Relaxed structures from a DFT study of these cases:
- tetrakis(ethylmethylamido)hafnium adsorbed on a full inhibitor layer of bis(dimethylamino)dimethylsilane (bound by SiMe2(NMe2)2 → SiC4H12N* + C2H6N*; 1.3 per nm²) on bare W(110)
- the reaction Hf(NEtMe)4 → C12H31HfN4* + H* (by C-H scission; Hf(NEtMe)4 = tetrakis(ethylmethylamido)hafnium) at a full inhibitor layer of bis(dimethylamino)dimethylsilane (bound by SiMe2(NMe2)2 → SiC4H12N* + C2H6N*; 1.3 per nm²) on bare W(110)
- the reaction Hf(NEtMe)4 → Hf(NEtMe)3* + NEtMe* (Hf(NEtMe)4 = tetrakis(ethylmethylamido)hafnium) at a full inhibitor layer of bis(dimethylamino)dimethylsilane (bound by SiMe2(NMe2)2 → SiC4H12N* + C2H6N*; 1.3 per nm²) on bare W(110)
- the reaction [C2H6N]* + Hf(NEtMe)4 → NEtMe* + [C2H6N]Hf(NEtMe)3 (Hf(NEtMe)4 = tetrakis(ethylmethylamido)hafnium) at a full inhibitor layer of bis(dimethylamino)dimethylsilane (bound by SiMe2(NMe2)2 → SiC4H12N* + C2H6N*; 1.3 per nm²) on bare W(110)
- tetrakis(ethylmethylamido)hafnium adsorbed on a full inhibitor layer of bis(dimethylamino)dimethylsilane (bound by SiMe2(NMe2)2 → SiC4H12N* + C2H6N*; 1.3 per nm²), less one molecule per cell, on bare W(110)
- the reaction Hf(NEtMe)4 → C12H31HfN4* + H* (by C-H scission; Hf(NEtMe)4 = tetrakis(ethylmethylamido)hafnium) at a full inhibitor layer of bis(dimethylamino)dimethylsilane (bound by SiMe2(NMe2)2 → SiC4H12N* + C2H6N*; 1.3 per nm²), less one molecule per cell, on bare W(110)

They can include metastable forms and reference structures, such as a clean host or a free molecule. Learned potentials proposed many of the starting structures, and made any amorphous part.

A slab (C24H68HfN8Si2W84, net moment 0.8 μB), relaxed in r2SCAN+rVV10 with the first 42 atoms held:
187
Lattice="12.9382 0 0 -5.9863 11.47 0 0 0 32.5" pbc="T T F"
W 3.862 0.273 6
W 11.586 0.819 6
W 6.373 1.365 6
W 1.159 1.912 6
W 8.883 2.458 6
W 3.669 3.004 6
W -1.545 3.55 6
W 6.179 4.096 6
W 0.965 4.643 6
W 8.69 5.189 6
W 3.476 5.735 6
W -1.738 6.281 6
W 5.986 6.827 6
W 0.772 7.374 6
W 8.497 7.92 6
W 3.283 8.466 6
W -1.931 9.012 6
W 5.793 9.558 6
W 0.579 10.104 6
W -4.635 10.651 6
W 3.09 11.197 6
W 0 0 8.235
W 7.724 0.546 8.235
W 2.51 1.092 8.235
W 10.235 1.639 8.235
W 5.021 2.185 8.235
W -0.193 2.731 8.235
W 7.531 3.277 8.235
W 2.317 3.823 8.235
W 10.042 4.37 8.235
W 4.828 4.916 8.235
W -0.386 5.462 8.235
W 7.338 6.008 8.235
W 2.124 6.554 8.235
W -3.09 7.101 8.235
W 4.635 7.647 8.235
W -0.579 8.193 8.235
W 7.145 8.739 8.235
W 1.931 9.285 8.235
W -3.283 9.832 8.235
W 4.441 10.378 8.235
W -0.772 10.924 8.235
W 3.873 0.272 10.443
W -1.545 3.552 10.45
W 11.576 0.796 10.471
W 6.38 1.38 10.494
W 1.151 1.934 10.463
W 8.875 2.443 10.476
W 3.667 2.994 10.479
W 6.184 4.1 10.49
W 0.971 4.645 10.478
W 8.685 5.195 10.488
W 3.468 5.716 10.478
W -1.728 6.298 10.474
W 5.988 6.833 10.467
W 0.787 7.382 10.459
W 8.483 7.909 10.484
W 3.301 8.478 10.47
W -1.93 9.003 10.469
W 5.792 9.556 10.475
W 0.575 10.107 10.472
W -4.638 10.65 10.462
W 3.078 11.189 10.489
W 2.505 1.097 12.634
W 10.237 1.632 12.59
W -0.197 2.699 12.598
W 10.09 4.37 12.58
W 4.791 4.92 12.587
W -0.368 5.458 12.583
W 2.103 6.579 12.611
W 4.64 7.632 12.595
W 7.172 8.729 12.646
W -3.296 9.878 12.587
W -0.79 10.937 12.578
W -5.977 11.46 12.611
W 7.724 0.579 12.731
W 5.005 2.205 12.69
W 7.497 3.309 12.711
W 7.411 6.004 12.738
W -3.032 7.103 12.737
W -0.599 8.227 12.726
W 1.905 9.281 12.655
W 2.289 3.835 12.812
W 4.463 10.377 12.78
H 8.189 7.335 13.847
N 7.602 4.618 14.479
N -1.793 7.729 14.487
H 9.761 4.593 14.711
H 7.619 1.387 14.825
H -1.027 5.787 14.847
H -2.788 9.607 14.813
Si 2.972 1.955 14.936
Si 2.527 10.345 14.875
H 5.555 2.34 15.019
H 5.553 4.616 14.956
H 0.244 2.658 15.084
N 2.147 3.613 15.101
N 4.37 10.462 15.052
H 10.494 1.1 15.242
C 8.818 4.621 15.291
H 4.539 8.366 15.339
C -1.243 6.714 15.396
C -2.227 8.829 15.357
C 7.826 0.535 15.515
H 0.23 4.394 15.48
C 6.516 4.748 15.454
H 6.044 9.276 15.519
H 11.99 0.216 15.551
C 0.776 3.461 15.615
H 3.797 4.845 15.58
C 10.903 0.191 15.694
C 4.707 2.09 15.679
C 4.971 9.296 15.722
H 2.219 5.592 15.805
H -1.369 9.338 15.82
C 2.782 4.657 15.915
H 8.887 5.538 15.895
H 6.531 5.743 15.922
H -0.323 7.07 15.875
H 6.878 0.314 16.005
H 8.837 3.745 15.955
H 1.114 0.683 16.12
H 4.92 1.099 16.086
H 2.316 8.168 16.124
H -2.89 8.449 16.148
H 6.597 3.987 16.24
H -1.971 6.449 16.177
C 2.17 0.886 16.296
H 8.516 0.957 16.253
H 0.907 9.204 16.342
C 1.999 9.197 16.295
H -3.293 11.397 16.301
H 4.733 2.812 16.5
H 8.001 9.073 16.64
H 0.788 3.2 16.683
H 10.681 0.191 16.773
H 4.806 9.346 16.807
H 7.634 7.266 16.95
H 2.789 4.37 16.976
H 2.29 1.343 17.288
C 7.874 8.249 17.333
H 2.388 9.543 17.261
H 6.716 10.778 17.905
H 7.767 3.499 18.097
H 9.676 4.982 18.117
H 2.798 6.828 18.1
H 5.166 7.346 18.28
H 5.49 4.468 18.376
H -3.851 10.196 18.464
N 7.944 8.451 18.671
H 5.545 2.794 18.944
C 7.06 10.755 18.939
C 3.298 6.602 19.043
C 5.912 3.805 19.135
C 7.425 3.84 19.086
H 3.547 5.539 19.06
C -4.681 9.823 19.076
H 0.374 0.304 19.229
C 9.398 5.215 19.154
C 4.551 7.459 19.186
H 4.25 8.521 19.21
N 7.956 5.161 19.354
H -3.148 6.223 19.365
H 6.231 10.415 19.566
H 7.84 3.12 19.811
H 9.934 4.517 19.814
H 2.587 6.798 19.846
H 5.541 4.133 20.109
Hf 7.377 6.971 20.052
H -4.331 9.809 20.113
N 5.38 7.148 20.347
C 4.674 7.253 21.607
H 3.902 6.482 21.72
H 4.177 8.231 21.715
N 8.27 7.312 21.834
H 9.652 5.767 21.913
H 7.134 9.083 21.893
H 5.372 7.137 22.44
C 7.879 8.545 22.494
C 9.241 6.531 22.579
H -4.204 9.222 22.634
H -2.854 7.173 22.878
H 7.841 5.184 23.528
H 7.422 8.376 23.477
C 8.662 5.844 23.813
H 9.427 5.246 24.314
H 8.283 6.566 24.538

A slab (C12H36N4Si2W84), relaxed in r2SCAN+rVV10 with the first 42 atoms held:
138
Lattice="12.9382 0 0 -5.9863 11.47 0 0 0 25" pbc="T T F"
W 3.862 0.273 6
W 11.586 0.819 6
W 6.373 1.365 6
W 1.159 1.912 6
W 8.883 2.458 6
W 3.669 3.004 6
W -1.545 3.55 6
W 6.179 4.096 6
W 0.965 4.643 6
W 8.69 5.189 6
W 3.476 5.735 6
W -1.738 6.281 6
W 5.986 6.827 6
W 0.772 7.374 6
W 8.497 7.92 6
W 3.283 8.466 6
W -1.931 9.012 6
W 5.793 9.558 6
W 0.579 10.104 6
W -4.635 10.651 6
W 3.09 11.197 6
W 0 0 8.235
W 7.724 0.546 8.235
W 2.51 1.092 8.235
W 10.235 1.639 8.235
W 5.021 2.185 8.235
W -0.193 2.731 8.235
W 7.531 3.277 8.235
W 2.317 3.823 8.235
W 10.042 4.37 8.235
W 4.828 4.916 8.235
W -0.386 5.462 8.235
W 7.338 6.008 8.235
W 2.124 6.554 8.235
W -3.09 7.101 8.235
W 4.635 7.647 8.235
W -0.579 8.193 8.235
W 7.145 8.739 8.235
W 1.931 9.285 8.235
W -3.283 9.832 8.235
W 4.441 10.378 8.235
W -0.772 10.924 8.235
W 3.87 0.263 10.444
W 11.573 0.808 10.472
W 6.37 1.364 10.472
W 1.157 1.937 10.459
W 8.881 2.447 10.475
W 3.674 3.002 10.497
W -1.543 3.559 10.456
W 6.18 4.101 10.493
W 0.976 4.646 10.477
W 8.702 5.197 10.465
W 3.469 5.708 10.486
W -1.72 6.305 10.487
W 5.982 6.818 10.475
W 0.781 7.379 10.464
W 8.49 7.907 10.476
W 3.297 8.475 10.474
W -1.933 9.003 10.462
W 5.79 9.558 10.457
W 0.569 10.082 10.481
W -4.637 10.656 10.463
W 3.078 11.187 10.493
W 0.01 0.004 12.598
W 2.505 1.085 12.64
W 10.243 1.665 12.603
W -0.194 2.723 12.59
W 7.545 3.256 12.582
W 10.051 4.4 12.612
W -0.371 5.469 12.603
W 2.13 6.553 12.603
W -3.127 7.083 12.64
W 4.62 7.677 12.578
W 7.13 8.754 12.615
W -3.322 9.834 12.596
W -0.816 10.914 12.568
W 7.7 0.541 12.708
W 5.018 2.178 12.665
W 4.882 4.879 12.734
W 7.333 6.053 12.715
W 1.94 9.279 12.663
W 2.338 3.836 12.815
W 4.453 10.404 12.793
W -0.604 8.207 12.881
N 6.212 5.437 14.484
H 7.401 1.314 14.783
H 7.26 3.581 14.789
H 4.99 7.106 14.911
N -0.948 8.156 14.857
Si 2.605 10.41 14.874
H 10.143 1.45 14.968
Si 2.889 1.907 14.979
N 4.413 10.802 15.041
H 5.434 2.284 15.134
H 0.224 2.801 15.106
N 2.18 3.62 15.091
H -2.089 9.919 15.052
H 11.789 0.882 15.331
C 6.922 4.477 15.34
H 0.343 6.56 15.26
H 0.306 4.538 15.436
C 5.778 6.511 15.389
C 7.698 0.502 15.486
C 10.729 0.682 15.503
H 3.973 4.612 15.54
C 0.804 3.585 15.611
H 6.256 9.958 15.623
H 2.524 5.606 15.718
C -0.53 7.045 15.701
H 6.605 7.177 15.66
H 4.88 8.849 15.668
C -1.759 9.066 15.653
C 4.601 1.962 15.773
H 7.814 4.939 15.778
H -1.338 6.302 15.791
H 6.767 0.158 15.935
C 2.938 4.604 15.875
C 5.192 9.866 15.869
H 0.909 0.763 16.092
H 4.816 0.935 16.075
H 6.276 4.105 16.145
H -2.648 8.558 16.055
H 8.294 1.012 16.248
H 2.682 8.233 16.151
C 1.969 0.895 16.302
H 5.347 6.093 16.31
H 1.146 9.076 16.31
C 2.228 9.214 16.291
H -3.567 11.369 16.321
H -1.178 9.45 16.506
H 10.507 0.797 16.573
H 4.626 2.589 16.671
H 0.8 3.362 16.687
H -0.268 7.389 16.711
H 2.896 4.364 16.948
H 5.042 10.081 16.934
H 2.086 1.338 17.298
H 2.543 9.627 17.256

A slab (C24H68HfN8Si2W84), relaxed in r2SCAN+rVV10 with the first 42 atoms held:
187
Lattice="12.9382 0 0 -5.9863 11.47 0 0 0 32.5" pbc="T T F"
W 3.862 0.273 6
W 11.586 0.819 6
W 6.373 1.365 6
W 1.159 1.912 6
W 8.883 2.458 6
W 3.669 3.004 6
W -1.545 3.55 6
W 6.179 4.096 6
W 0.965 4.643 6
W 8.69 5.189 6
W 3.476 5.735 6
W -1.738 6.281 6
W 5.986 6.827 6
W 0.772 7.374 6
W 8.497 7.92 6
W 3.283 8.466 6
W -1.931 9.012 6
W 5.793 9.558 6
W 0.579 10.104 6
W -4.635 10.651 6
W 3.09 11.197 6
W 0 0 8.235
W 7.724 0.546 8.235
W 2.51 1.092 8.235
W 10.235 1.639 8.235
W 5.021 2.185 8.235
W -0.193 2.731 8.235
W 7.531 3.277 8.235
W 2.317 3.823 8.235
W 10.042 4.37 8.235
W 4.828 4.916 8.235
W -0.386 5.462 8.235
W 7.338 6.008 8.235
W 2.124 6.554 8.235
W -3.09 7.101 8.235
W 4.635 7.647 8.235
W -0.579 8.193 8.235
W 7.145 8.739 8.235
W 1.931 9.285 8.235
W -3.283 9.832 8.235
W 4.441 10.378 8.235
W -0.772 10.924 8.235
W 5.79 9.556 10.445
W 3.871 0.273 10.476
W 11.576 0.809 10.458
W 6.381 1.35 10.451
W 1.176 1.93 10.472
W 8.882 2.459 10.466
W 3.666 2.999 10.498
W -1.536 3.553 10.452
W 6.169 4.097 10.479
W 0.978 4.645 10.454
W 8.701 5.206 10.476
W 3.462 5.725 10.479
W -1.74 6.287 10.494
W 5.98 6.819 10.473
W 0.773 7.392 10.488
W 8.487 7.909 10.464
W 3.29 8.492 10.475
W -1.936 8.992 10.488
W 0.571 10.101 10.502
W -4.626 10.655 10.456
W 3.083 11.189 10.494
W -5.977 11.458 12.545
W 10.256 1.698 12.582
W -0.187 2.713 12.579
W 7.513 3.289 12.564
W -0.344 5.457 12.57
W 2.138 6.583 12.605
W 4.614 7.709 12.574
W 7.143 8.748 12.597
W -3.294 9.755 12.583
W -0.793 10.911 12.617
W 7.7 0.586 12.704
W 2.519 1.049 12.717
W 4.987 2.204 12.686
W 9.993 4.378 12.682
W 4.839 4.895 12.722
W 7.261 6.048 12.698
W -3.09 7.055 12.734
W 1.978 9.329 12.736
W 2.323 3.843 12.758
W -0.572 8.193 12.785
W 4.466 10.428 12.788
H 1.802 0.112 14.453
N -2.732 5.638 14.46
N 5.983 5.607 14.485
H -0.601 5.977 14.473
H 7.398 1.555 14.607
H 4.726 7.346 14.719
H 10.358 1.651 14.882
Si 3.58 2.197 14.856
H 0.066 10.355 14.895
Si 2.699 10.64 14.919
C -1.416 5.432 15.026
N 4.53 10.989 14.997
N 2.419 3.631 15.068
H 6.939 3.801 15.08
H -1.691 10.164 15.079
C 2.384 0.707 15.225
H 0.56 2.622 15.177
H -1.197 4.378 15.172
H 8.281 5.734 15.184
C 5.521 6.775 15.244
H 11.958 1.016 15.309
H 3.935 5.039 15.294
H 1.505 8.295 15.331
N -0.638 8.364 15.29
C 7.799 0.822 15.354
C 10.884 0.858 15.445
H -3.348 8.649 15.376
C 6.345 4.614 15.505
H 6.341 7.457 15.479
C -0.722 9.827 15.462
H 6.354 10.059 15.467
H 9.149 3.397 15.627
C 9.269 5.54 15.587
H 2.341 5.654 15.642
H 0.691 6.765 15.567
C 1.145 3.36 15.734
H 4.924 9.051 15.717
H -2.982 11.429 15.713
H 0.583 4.288 15.777
C 2.995 4.784 15.759
C 0.632 7.827 15.794
C 5.317 10.054 15.818
H 6.921 0.558 15.946
H 1.608 1.016 15.925
H 5.454 4.181 15.946
H 8.468 1.414 15.98
H -1.321 5.915 16.016
H 8.062 8.128 16.021
H -4.447 9.85 16.061
H 5.043 6.475 16.188
C -4.058 8.834 16.201
C 9.335 4.213 16.33
H 6.907 5.084 16.317
H 9.486 6.349 16.306
H 10.626 1.001 16.507
C 4.461 1.973 16.545
H -0.607 10.176 16.506
H 4.79 0.934 16.568
C 2.546 9.967 16.719
H 5.333 2.585 16.755
H 1.295 3.006 16.767
H 10.31 4.055 16.793
H 3.136 4.581 16.833
H 0.778 7.95 16.897
H 2.965 8.974 16.893
H 5.287 10.343 16.877
H 8.589 4.17 17.126
H 1.514 9.967 17.066
Hf -1.526 8.056 17.333
H 3.092 10.68 17.349
H 3.735 2.099 17.358
H 0.486 5.657 17.548
N -3.431 8.669 17.497
H -0.655 4.377 17.928
H 6.736 8.409 17.88
C -0.239 5.33 18.3
H -1.961 10.916 18.299
N -1.295 6.324 18.391
H -4.531 10.14 18.498
C -4.265 9.075 18.61
H -0.276 11.373 18.607
C 7.388 8.262 18.743
N -0.699 9.294 18.74
H 7.607 7.194 18.818
C -1.083 10.682 18.905
H 10.173 4.964 19.086
H 0.912 8.048 19.211
C -2.329 5.942 19.341
H -3.138 6.672 19.337
H 1.333 4.356 19.405
H -3.673 8.995 19.528
C 0.513 5.051 19.599
H 6.833 8.565 19.633
C 0.396 8.922 19.623
H 1.144 9.731 19.639
H -1.34 10.917 19.947
H 0.933 5.967 20.017
H -0.129 4.596 20.355
H -1.951 5.878 20.369
H -0.741 7.762 21.042
C -0.049 8.605 21.047
H -0.554 9.458 21.505
H 0.807 8.348 21.677

A slab (C24H68HfN8Si2W84), relaxed in r2SCAN+rVV10 with the first 42 atoms held:
187
Lattice="12.9382 0 0 -5.9863 11.47 0 0 0 32.5" pbc="T T F"
W 3.862 0.273 6
W 11.586 0.819 6
W 6.373 1.365 6
W 1.159 1.912 6
W 8.883 2.458 6
W 3.669 3.004 6
W -1.545 3.55 6
W 6.179 4.096 6
W 0.965 4.643 6
W 8.69 5.189 6
W 3.476 5.735 6
W -1.738 6.281 6
W 5.986 6.827 6
W 0.772 7.374 6
W 8.497 7.92 6
W 3.283 8.466 6
W -1.931 9.012 6
W 5.793 9.558 6
W 0.579 10.104 6
W -4.635 10.651 6
W 3.09 11.197 6
W 0 0 8.235
W 7.724 0.546 8.235
W 2.51 1.092 8.235
W 10.235 1.639 8.235
W 5.021 2.185 8.235
W -0.193 2.731 8.235
W 7.531 3.277 8.235
W 2.317 3.823 8.235
W 10.042 4.37 8.235
W 4.828 4.916 8.235
W -0.386 5.462 8.235
W 7.338 6.008 8.235
W 2.124 6.554 8.235
W -3.09 7.101 8.235
W 4.635 7.647 8.235
W -0.579 8.193 8.235
W 7.145 8.739 8.235
W 1.931 9.285 8.235
W -3.283 9.832 8.235
W 4.441 10.378 8.235
W -0.772 10.924 8.235
W 3.867 0.276 10.476
W 11.574 0.808 10.477
W 6.388 1.362 10.457
W 1.171 1.928 10.479
W 8.895 2.467 10.48
W 3.669 2.998 10.494
W -1.539 3.55 10.473
W 6.174 4.097 10.485
W 0.974 4.64 10.463
W 8.7 5.204 10.496
W 3.464 5.719 10.469
W -1.749 6.273 10.477
W 5.982 6.819 10.475
W 0.775 7.382 10.454
W 8.483 7.917 10.463
W 3.298 8.485 10.467
W -1.948 8.997 10.471
W 5.789 9.56 10.453
W 0.565 10.111 10.462
W -4.632 10.657 10.462
W 3.083 11.191 10.493
W 10.245 1.68 12.615
W -0.2 2.716 12.607
W 7.533 3.264 12.598
W -0.344 5.479 12.569
W 2.148 6.587 12.593
W 4.613 7.694 12.578
W -0.553 8.217 12.603
W 7.134 8.739 12.617
W -3.284 9.747 12.606
W -0.78 10.902 12.613
W 6.948 11.452 12.565
W 7.695 0.571 12.657
W 2.521 1.042 12.708
W 4.979 2.173 12.69
W 10.064 4.401 12.735
W 4.843 4.885 12.715
W 7.281 6.054 12.688
W -3.082 7.057 12.744
W 1.936 9.298 12.678
W 2.315 3.846 12.755
W 4.434 10.406 12.818
N 6.169 5.318 14.449
H 1.903 0.059 14.489
N -2.603 5.805 14.501
H 7.66 3.759 14.646
H -0.392 5.659 14.587
Si 3.488 2.28 14.85
Si 2.566 10.337 14.934
H 10.029 1.4 15.005
H 0.504 2.371 15.008
N 2.211 3.625 15.022
H 7.474 1.235 15.103
C 6.707 4.125 15.122
C -1.291 6.097 15.094
H 5.006 6.967 15.053
N 4.373 10.77 15.069
C 2.482 0.679 15.238
H 5.996 3.307 15.166
H -1.109 7.175 15.197
H 8.405 5.737 15.27
H 11.695 0.895 15.386
H 3.637 5.108 15.44
C 10.64 0.657 15.546
H 0.214 4.041 15.539
C 5.78 6.312 15.466
C 0.919 3.213 15.581
H 1.965 5.649 15.572
H 4.993 8.828 15.6
H -2.77 11.451 15.637
C 7.62 0.332 15.715
H 9.546 3.501 15.73
C 9.416 5.658 15.656
H 6.257 10.054 15.678
C 2.647 4.812 15.771
H 6.626 6.938 15.778
H -3.963 8.902 15.945
H -1.502 9.268 15.925
C 5.198 9.855 15.876
H 1.73 0.894 16.001
H 2.861 8.091 16.047
H 0.635 11.426 15.957
H 7.046 4.359 16.136
H -1.199 5.648 16.089
H 1.221 8.706 16.171
C 2.273 8.99 16.237
H -3.369 6.513 16.331
C 9.624 4.35 16.414
H 5.363 5.824 16.357
H 8.111 0.648 16.643
H 10.402 0.76 16.614
H 5.152 1.62 16.615
C 4.341 2.349 16.564
H 1.019 2.898 16.631
H 4.747 3.326 16.824
H 10.602 4.304 16.9
H 2.658 4.611 16.851
H 4.994 9.993 16.947
C -3.949 9.087 17.033
C -1.568 9.442 17.013
H 8.873 4.232 17.198
H -4.184 10.152 17.179
H -1.64 10.531 17.167
H 3.591 2.08 17.317
H 2.474 9.35 17.253
H 0.215 7.023 17.459
H 8.187 8.503 17.49
H -0.612 9.129 17.456
N -2.676 8.734 17.622
H 0.506 5.316 17.742
H 7.291 6.394 18.138
C 0.377 6.285 18.253
H 2.506 6.698 18.288
H 6.937 4.758 18.722
C 7.235 5.765 19.03
C 1.668 6.642 18.987
H 0.178 10.868 19.034
H 9.332 5.316 19.06
N -0.801 6.235 19.102
Hf -2.197 7.728 19.319
H -0.815 4.13 19.356
H 1.565 7.617 19.472
H -2.29 10.77 19.553
H 5.545 0.898 19.738
C 8.582 5.733 19.748
H 6.446 6.157 19.674
H 1.917 5.905 19.753
C -0.246 11.312 19.938
C -0.822 5.059 19.952
N 9.056 7.028 20.213
C -1.539 10.598 20.332
N -1.406 9.163 20.525
H -1.726 5.044 20.568
H 0.034 5.009 20.639
H 8.526 5.028 20.594
H 0.504 11.257 20.728
H 7.266 7.834 21.035
C 8.293 7.566 21.318
H -1.934 11.06 21.252
H 0.468 9.105 21.551
H -4.162 8.47 21.695
C -0.583 8.807 21.666
H -0.589 7.723 21.816
H 8.225 6.846 22.148
H -0.959 9.271 22.59

A slab (C18H50HfN6SiW84), relaxed in r2SCAN+rVV10 with the first 42 atoms held:
160
Lattice="12.9382 0 0 -5.9863 11.47 0 0 0 27.5" pbc="T T F"
W 3.862 0.273 6
W 11.586 0.819 6
W 6.373 1.365 6
W 1.159 1.912 6
W 8.883 2.458 6
W 3.669 3.004 6
W -1.545 3.55 6
W 6.179 4.096 6
W 0.965 4.643 6
W 8.69 5.189 6
W 3.476 5.735 6
W -1.738 6.281 6
W 5.986 6.827 6
W 0.772 7.374 6
W 8.497 7.92 6
W 3.283 8.466 6
W -1.931 9.012 6
W 5.793 9.558 6
W 0.579 10.104 6
W -4.635 10.651 6
W 3.09 11.197 6
W 0 0 8.235
W 7.724 0.546 8.235
W 2.51 1.092 8.235
W 10.235 1.639 8.235
W 5.021 2.185 8.235
W -0.193 2.731 8.235
W 7.531 3.277 8.235
W 2.317 3.823 8.235
W 10.042 4.37 8.235
W 4.828 4.916 8.235
W -0.386 5.462 8.235
W 7.338 6.008 8.235
W 2.124 6.554 8.235
W -3.09 7.101 8.235
W 4.635 7.647 8.235
W -0.579 8.193 8.235
W 7.145 8.739 8.235
W 1.931 9.285 8.235
W -3.283 9.832 8.235
W 4.441 10.378 8.235
W -0.772 10.924 8.235
W 3.842 0.261 10.496
W 11.579 0.799 10.482
W 6.385 1.374 10.475
W 1.155 1.91 10.474
W 8.881 2.441 10.473
W 3.659 2.989 10.468
W -1.541 3.546 10.461
W 6.189 4.104 10.476
W 0.963 4.646 10.467
W 8.685 5.181 10.475
W 3.478 5.734 10.46
W -1.739 6.28 10.458
W 5.993 6.836 10.464
W 0.773 7.373 10.457
W 8.499 7.932 10.494
W 3.302 8.473 10.464
W -1.937 9.024 10.465
W 5.798 9.562 10.481
W 0.566 10.119 10.451
W -4.626 10.67 10.512
W 3.085 11.191 10.481
W 10.248 1.638 12.602
W 5.041 2.203 12.592
W -0.188 2.717 12.618
W 2.299 3.852 12.618
W 10.086 4.355 12.603
W 4.807 4.942 12.578
W -0.375 5.474 12.615
W 2.107 6.585 12.634
W -3.065 7.063 12.596
W 4.619 7.626 12.605
W -0.589 8.192 12.605
W 7.141 8.712 12.624
W 1.882 9.272 12.604
W -0.783 10.891 12.592
W 0.012 0.012 12.658
W 7.72 0.575 12.718
W 7.516 3.315 12.705
W 7.398 5.99 12.721
W 2.513 1.09 12.81
W 4.454 10.38 12.768
W -3.282 9.848 12.87
N 7.517 4.649 14.493
H 5.015 2.619 14.617
H 2.953 3.919 14.614
H 7.612 1.436 14.691
H 9.659 4.643 14.79
H 7.624 8.207 14.809
Si 2.331 10.301 14.83
N 3.042 1.825 14.944
H 5.426 4.736 14.92
H 4.903 0.842 15.008
N 4.159 10.247 15.023
H 1.411 3.119 15.117
H -2.819 7.32 15.135
N -3.519 9.325 15.069
C 4.468 1.818 15.212
H 4.072 8.137 15.179
H -1.559 8.562 15.175
H 10.468 0.835 15.311
C 2.483 3.134 15.295
C 7.773 0.577 15.401
C 8.709 4.59 15.35
C 6.393 4.696 15.439
H -0.274 2.133 15.548
C -2.559 8.32 15.533
H 5.661 8.846 15.473
C 8.077 8.947 15.532
H 7.411 9.833 15.466
C 4.598 8.984 15.638
H 5.843 11.279 15.729
Hf -3.818 11.458 15.67
C 4.755 11.351 15.765
H 6.821 0.458 15.916
H 8.72 3.66 15.935
H 8.742 5.44 16.045
H -1.038 10.387 16.001
H 8.506 0.976 16.104
H 6.389 3.815 16.099
H 6.46 5.596 16.064
H 4.712 2.093 16.245
H 2.076 8.197 16.171
H 0.608 9.142 16.172
C 1.691 9.213 16.25
C -0.188 1.925 16.621
H -2.531 8.239 16.625
C 2.763 3.675 16.692
H 4.385 8.978 16.716
H 3.812 3.934 16.844
H 2.176 4.587 16.828
H 4.424 11.339 16.815
N 0.657 0.76 16.855
H 8.321 7.3 16.932
C 7.965 8.33 16.925
H 11.73 1.769 16.984
H 0.19 2.826 17.12
C -1.204 10.635 17.054
H 6.921 8.327 17.239
H 1.947 9.624 17.234
N -2.489 11.27 17.242
H -0.387 11.304 17.364
H 2.466 2.95 17.451
H -1.084 9.707 17.628
H -4.397 8.892 17.661
H 6.325 10.913 17.912
C 0.281 0.045 18.077
H -4.91 10.804 18.313
C 3.466 0.496 18.519
H 2.554 1.084 18.572
H 4.305 1.216 18.563
H 12.076 1.533 19.193
C 0.035 0.923 19.305
H 0.871 1.597 19.502
H -3.23 10.308 19.725
C -2.43 11.052 19.738
H -1.478 10.52 19.778
H -0.103 0.291 20.184
H 3.464 0.164 20.658
